Relaxed surfaces of HfIrZn (Cmcm)

Miller indices refer to the conventional cell with roughly a = 4.1 Å, b = 9.3 Å, c = 5.3 Å. A slab's termination, or an adsorbate's site, needn't be the most stable one. Unless it was free, the lattice is the bulk crystal's, which may come from another functional.

A (130) slab (10 Hf, 10 Ir and 10 Zn atoms), relaxed in r2SCAN:
30
Lattice="5.1616 0 0 0 7.821 0 0 0 25.9301" pbc="T T F"
Ir 1.29 4.541 7.69
Hf 1.29 1.842 7.809
Zn 2.604 6.857 7.812
Zn 5.138 6.857 7.812
Hf 3.871 3.936 8.4
Ir 3.871 1.217 8.545
Ir 1.29 0.145 9.978
Hf 1.29 5.228 10.118
Zn 2.584 2.37 10.496
Zn 5.159 2.37 10.496
Hf 3.871 7.315 10.828
Ir 3.871 4.596 10.981
Ir 1.29 3.504 12.504
Hf 1.29 0.789 12.599
Zn 0 5.755 12.965
Zn 2.581 5.755 12.965
Hf 3.871 2.9 13.331
Ir 3.871 0.185 13.426
Ir 1.29 6.913 14.949
Hf 1.29 4.194 15.103
Zn 0.003 1.318 15.434
Zn 2.578 1.318 15.434
Hf 3.871 6.281 15.812
Ir 3.871 3.544 15.952
Ir 1.29 2.471 17.385
Hf 1.29 7.574 17.53
Hf 3.871 1.846 18.121
Zn 0.024 4.653 18.118
Zn 2.557 4.653 18.118
Ir 3.871 6.969 18.24

A (001) slab (12 Hf, 12 Ir and 12 Zn atoms), relaxed in r2SCAN:
36
Lattice="4.2067 0 0 0 9.2417 0 0 0 30.4847" pbc="T T F"
Zn 0 0.044 7.586
Hf 0 2.664 8.849
Ir 2.103 0.95 8.864
Hf 2.103 7.357 8.876
Ir 0 5.708 8.953
Zn 2.103 4.545 9.857
Zn 0 0.064 10.155
Ir 0 3.667 11.325
Hf 2.103 1.99 11.398
Hf 0 6.604 11.379
Ir 2.103 8.326 11.374
Zn 2.103 4.636 12.598
Zn 0 9.207 12.714
Hf 0 2.632 13.946
Ir 0 5.55 13.933
Ir 2.103 0.933 13.968
Hf 2.103 7.261 13.963
Zn 2.103 4.605 15.203
Zn 0 0.016 15.281
Hf 2.103 1.989 16.539
Ir 0 3.687 16.516
Hf 0 6.602 16.521
Ir 2.103 8.312 16.551
Zn 2.103 4.655 17.771
Zn 0 9.227 17.886
Hf 0 2.631 19.087
Ir 0 5.537 19.111
Hf 2.103 7.259 19.106
Ir 2.103 0.954 19.159
Zn 2.103 4.557 20.329
Zn 0 0.076 20.628
Ir 2.103 8.155 21.532
Hf 2.103 1.957 21.635
Ir 0 3.671 21.621
Hf 0 6.506 21.608
Zn 2.103 4.577 22.899

A (011) slab (10 Hf, 10 Ir and 10 Zn atoms), relaxed in r2SCAN:
30
Lattice="4.2067 0 0 0 10.5854 0 0 0 25.3612" pbc="T T F"
Ir 0 4.237 7.789
Zn 2.103 2.705 7.986
Zn 0 7.961 8.138
Hf 2.103 10.404 8.118
Hf 2.103 5.676 8.475
Ir 0 1.267 8.829
Ir 2.103 8.256 9.649
Hf 0 3.859 10.288
Zn 2.103 1.51 10.417
Zn 0 6.837 10.474
Hf 0 9.757 10.564
Ir 2.103 5.368 11.122
Ir 0 1.7 12.041
Hf 2.103 7.915 12.512
Zn 2.103 0.259 12.681
Zn 0 5.552 12.681
Hf 2.103 3.188 12.85
Ir 0 9.404 13.32
Ir 2.103 5.735 14.24
Hf 0 1.347 14.797
Zn 0 4.266 14.887
Zn 2.103 9.593 14.944
Hf 0 7.244 15.073
Ir 2.103 2.847 15.712
Ir 0 9.836 16.532
Hf 2.103 5.428 16.887
Hf 2.103 0.699 17.244
Zn 0 3.142 17.223
Zn 2.103 8.399 17.375
Ir 0 6.866 17.572
